Relaxed surfaces of Si2KNaMg2Li2S8 (P-4)

Miller indices refer to the conventional cell with roughly a = 6.4 Å, c = 8.3 Å. A slab's termination, or an adsorbate's site, needn't be the most stable one. Unless it was free, the lattice is the bulk crystal's, which may come from another functional.

A (101) slab (3 K, 6 Li, 6 Mg, 3 Na, 24 S and 6 Si atoms), relaxed in r2SCAN+rVV10 with the first 18 atoms held:
48
Lattice="6.3926 0 0 0 10.4319 0 0 0 30.7151" pbc="T T F"
Na 3.196 4.556 12.832
K 0 9.772 12.832
S 4.419 7.619 13.632
S 1.271 2.485 13.651
Li 3.196 0.987 14.109
Li 0 6.166 14.081
S 5.113 4.273 15.049
S 1.952 9.519 15.133
Si 0 2.597 15.358
Si 3.196 7.813 15.358
S 1.973 6.094 15.599
S 5.122 0.916 15.673
Mg 3.196 4.193 16.595
Mg 0 9.475 16.646
S 1.28 2.715 17.057
S 4.441 8.021 17.066
Na 3.196 0.639 17.883
K 0 5.855 17.883
K 6.365 3.959 7.799
S 1.406 6.544 8.632
S 5.082 1.461 9.074
Li 0.132 9.99 9.255
Li 3.035 5.224 9.713
S 2.114 3.058 9.99
S 5.244 8.236 10.116
Si 0.158 6.576 10.306
Si 3.448 1.445 10.424
S 5.25 4.899 10.634
S 2.164 10.179 10.568
Mg 6.369 2.707 11.181
Mg 3.235 8.155 11.441
S 1.402 6.662 12.064
S 4.418 1.729 12.294
S 1.177 9.119 18.91
Li 6.239 2.019 19.008
S 4.334 3.759 18.974
Li 3.079 7.431 19.009
S 4.851 0.218 20.3
S 1.678 5.514 20.344
Si 2.921 3.793 20.641
S 4.918 7.248 20.62
Si 6.159 8.971 20.575
S 1.549 2.196 20.76
Mg 5.767 4.89 20.91
Mg 2.509 10.408 20.973
S 1.027 9.035 22.282
S 4.081 4.041 22.386
Na 2.853 6.749 22.477

A (101) slab (3 K, 6 Li, 6 Mg, 3 Na, 24 S and 6 Si atoms), relaxed in r2SCAN+rVV10 with the first 16 atoms held:
48
Lattice="6.3926 0 0 0 10.4319 0 0 0 29.8976" pbc="T T F"
Na 3.196 4.556 12.832
K 0 9.772 12.832
S 4.419 7.619 13.632
S 1.271 2.485 13.651
Li 3.196 0.987 14.109
Li 0 6.166 14.081
S 5.113 4.273 15.049
S 1.952 9.519 15.133
Si 0 2.597 15.358
Si 3.196 7.813 15.358
S 1.973 6.094 15.599
S 5.122 0.916 15.673
Mg 3.196 4.193 16.595
Mg 0 9.475 16.646
S 1.28 2.715 17.057
S 4.441 8.021 17.066
K 5.979 3.583 7.815
S 4.156 0.996 8.252
Na 2.879 8.736 8.261
S 1.079 6.39 8.369
Li 5.844 0.028 9.73
Li 2.639 5.211 9.822
S 1.766 2.945 9.932
S 5.002 8.196 10.021
Si 3.102 1.284 10.054
Si 6.328 6.527 10.139
S 5.035 4.84 10.514
S 1.851 10.011 10.453
S 4.462 1.401 11.707
Mg 6.361 3.026 11.656
Mg 3.144 8.201 11.663
S 1.304 6.53 11.804
Na 3.209 0.876 18.026
K 0.056 5.816 17.985
S 4.379 3.66 18.652
S 1.287 9.07 18.724
Li 3.117 7.497 19.273
S 4.995 0.193 20.151
Li 5.953 2.381 20.242
S 2.039 5.555 20.414
Si 3.247 3.802 20.474
Si 6.381 9.017 20.463
S 5.109 7.327 20.579
S 1.909 2.176 20.693
Mg 2.854 0.047 21.248
Mg 6.269 5.46 21.477
S 4.737 3.694 21.993
S 1.204 9.051 22.163

A (100) slab (2 K, 4 Li, 4 Mg, 2 Na, 16 S and 4 Si atoms), relaxed in r2SCAN+rVV10 with the first 12 atoms held:
32
Lattice="6.3926 0 0 0 8.2438 0 0 0 27.6731" pbc="T T F"
Si 0 0 12.221
Mg 3.196 2.019 12.221
K 0 4.122 12.221
Li 3.196 6.206 12.221
S 1.28 1.135 13.491
S 5.122 7.109 13.5
S 4.419 2.911 14.173
S 1.952 5.333 14.194
Na 3.196 0 15.417
Li 0 2.038 15.417
Si 3.196 4.122 15.417
Mg 0 6.224 15.417
S 2.271 5.547 7.695
S 5.135 3.484 7.897
Si 3.52 4.385 8.935
Mg 0.3 5.185 9.059
Li 0.077 2.073 9.239
Na 3.298 7.839 9.197
S 2.153 3.097 10.102
S 4.567 5.634 10.308
S 1.244 7.087 10.932
S 5.122 1.186 10.97
S 4.507 5.263 16.636
S 1.819 3.092 16.686
S 1.239 7.371 17.35
S 4.888 1.17 17.455
Mg 2.555 1.303 18.196
Li 3.34 6.435 18.321
Si 6.15 0.004 18.788
K 6.138 4.003 19.052
S 5.042 6.889 19.87
S 0.983 1.248 19.982

A (201) slab (4 K, 8 Li, 8 Mg, 4 Na, 32 S and 8 Si atoms), relaxed in r2SCAN+rVV10 with the first 28 atoms held:
64
Lattice="6.3926 0 0 0 17.6834 0 0 0 29.172" pbc="T T F"
S 4.419 7.384 12.256
Na 3.196 4.22 12.364
Si 0 13.062 12.364
S 4.441 1.063 12.452
Li 0 6.12 13.1
S 5.122 11.541 13.147
Mg 3.196 14.944 13.094
S 1.952 9.634 13.151
S 1.271 2.469 13.74
Si 3.196 8.063 13.854
K 0 16.905 13.854
S 1.28 13.66 13.959
Li 3.196 1.164 14.607
S 5.113 4.582 14.569
S 1.973 6.484 14.576
Mg 0 10.023 14.614
S 4.419 15.07 15.236
Si 0 3.064 15.344
Na 3.196 11.906 15.344
S 4.441 8.75 15.432
S 5.122 1.543 16.127
Mg 3.196 4.947 16.074
Li 0 13.806 16.081
S 1.952 17.32 16.131
S 1.271 10.155 16.72
K 0 6.907 16.834
Si 3.196 15.749 16.834
S 1.28 3.663 16.939
K 6.271 2.015 7.749
S 1.378 4.772 7.748
S 5.335 7.134 8.591
Li 2.947 3.566 9.004
Si 0.164 5.539 9.246
S 4.549 17.6 9.226
S 5.086 4.103 10.132
Mg 3.658 6.426 10.127
S 1.873 1.898 10.171
Li 6.226 16.196 10.333
K 0.001 9.436 10.624
Si 3.261 0.358 10.799
S 1.161 12.413 10.765
S 1.387 6.061 10.943
Mg 6.323 2.323 11.582
S 2.002 16.51 11.576
S 5.109 14.61 11.709
Li 2.91 11.596 12.08
Mg 6.115 17.192 17.072
Li 3.155 8.759 17.458
S 1.815 14.302 17.592
S 5.066 12.194 17.671
Na 3.09 1.714 18.276
S 4.42 5.183 18.414
Si 6.344 10.63 18.382
S 4.376 16.429 18.464
Mg 2.81 12.352 18.587
Li 0.273 4.054 19.039
S 4.995 9.088 19.042
S 1.585 6.854 19.358
Mg 5.625 6.903 19.981
S 1.267 11.126 19.978
Si 2.972 5.333 20.08
S 2.088 3.512 20.468
Na 2.777 8.817 20.901
S 4.058 6.276 21.647

A (001) slab (4 K, 8 Li, 8 Mg, 4 Na, 32 S and 8 Si atoms), relaxed in r2SCAN+rVV10 with the first 32 atoms held:
64
Lattice="9.0405 0 0 0 9.0405 0 0 0 32.0661" pbc="T T F"
S 4.505 1.745 12.729
S 0.015 2.776 12.729
S 9.025 6.265 12.729
S 4.535 7.296 12.729
K 0 0 13.94
Si 4.52 0 13.94
Si 0 4.52 13.94
K 4.52 4.52 13.94
S 6.265 0.015 15.15
S 1.745 4.535 15.15
S 7.296 4.505 15.15
S 2.776 9.025 15.15
Li 2.26 2.26 16.024
Mg 6.78 2.26 16.042
Mg 2.26 6.78 16.042
Li 6.78 6.78 16.024
S 9.034 1.804 16.927
S 4.527 2.717 16.927
S 4.514 6.324 16.927
S 0.006 7.237 16.927
Si 0 0 18.062
Na 4.52 0 18.062
Na 0 4.52 18.062
Si 4.52 4.52 18.062
S 1.804 0.006 19.197
S 2.717 4.514 19.197
S 6.324 4.527 19.197
S 7.237 9.034 19.197
Mg 2.26 2.26 20.081
Li 6.78 2.26 20.1
Li 2.26 6.78 20.1
Mg 6.78 6.78 20.081
Li 2.26 2.26 7.841
S 4.404 6.241 8.528
S 0.116 7.32 8.528
S 0.371 1.927 9.095
S 4.149 2.594 9.095
Mg 2.26 6.78 9.447
Si 4.391 4.58 9.827
Si 0.129 8.981 9.827
Na 4.773 0.071 10.269
Na 8.788 4.449 10.269
S 6.154 4.548 11.032
S 2.585 4.812 11.026
S 1.935 8.749 11.026
S 7.407 9.013 11.032
Mg 2.26 2.26 11.148
Mg 6.78 6.78 11.837
Li 6.78 2.26 11.887
Li 2.26 6.78 12.448
S 9.022 6.136 20.777
S 4.539 7.425 20.777
S 4.546 1.8 21.521
S 9.014 2.72 21.521
Si 8.771 4.749 22.39
Si 4.79 8.812 22.39
K 3.635 5.059 22.741
K 0.885 8.501 22.741
Mg 6.78 2.26 22.81
S 6.69 4.655 23.027
S 6.87 8.906 23.027
S 0.849 5.324 23.995
S 3.671 8.237 23.995
Li 6.78 6.78 24.151
